Crystal record: Mo2CoAl3 (R-3m)

This crystal was built from Ta2CoAl3 (R-3m; itself a constructed crystal) by replacing Ta by Mo.

We optimised the atoms and lattice with plane-wave r2SCAN in VASP, keeping the symmetry. We then ran RPA@r2SCAN (VASP) on the result. For comparison we relaxed it with the machine-learned potential SevenNet-l3i5.

Computing times, on virtual CPUs of a shared AMD EPYC server
Method | k-points | One run
r2SCAN (VASP) | 9×9×9 | not given
r2SCAN (GPAW) | 9×9×9 | 2.4 min on 6 CPUs
v2-sregTM (VASP) | 9×9×9 | not given
LAK (VASP) | 9×9×9 | not given
HSE06 (VASP) | 8×8×8 | not given
RPA@r2SCAN (VASP) | n/a | not given
SevenNet-l3i5 | n/a | under 1 s on 1 CPU
One run is the wall time to compute the 6-atom cell from scratch, at fixed geometry with those k-points, plus any analysis of its bands, orbitals and charges, which differs between methods. HSE06 (VASP) takes its exact exchange from every second k-point along each axis. The RPA's time for a cell covers about twenty starts of its program, on the primitive cell and several k-meshes, which count as one run.

The properties listed below are for a state with no moment on Co. The RPA's numerical error is about 5 meV per atom in a crystal with a clear gap and 15 in one without, or at times three times that, so it doesn't resolve smaller differences. Its formation energies count from magnetic elements whose own energies can be 0.1 to 0.2 eV per atom off.

The crystal is trigonal, R-3m (No. 166, hexagonal axes), with a = 5.012 Å, c = 11.297 Å. Its sites are Al 9d (0, 1/2, 1/2); Co 3a (0, 0, 0); Mo 6c (0, 0, 0.3817).

Method | Formation energy (eV/atom) | Volume per atom (Å³) | Bulk modulus (GPa)
r2SCAN | −0.336 | 13.65 | n/a
RPA@r2SCAN | −0.292 | n/a | n/a
SevenNet-l3i5 | −0.294 | 13.92 | 230

It has no band gap in r2SCAN. It has none in HSE06 either.

At 0 K, SevenNet-l3i5 finds no imaginary vibration in a supercell of 48 atoms.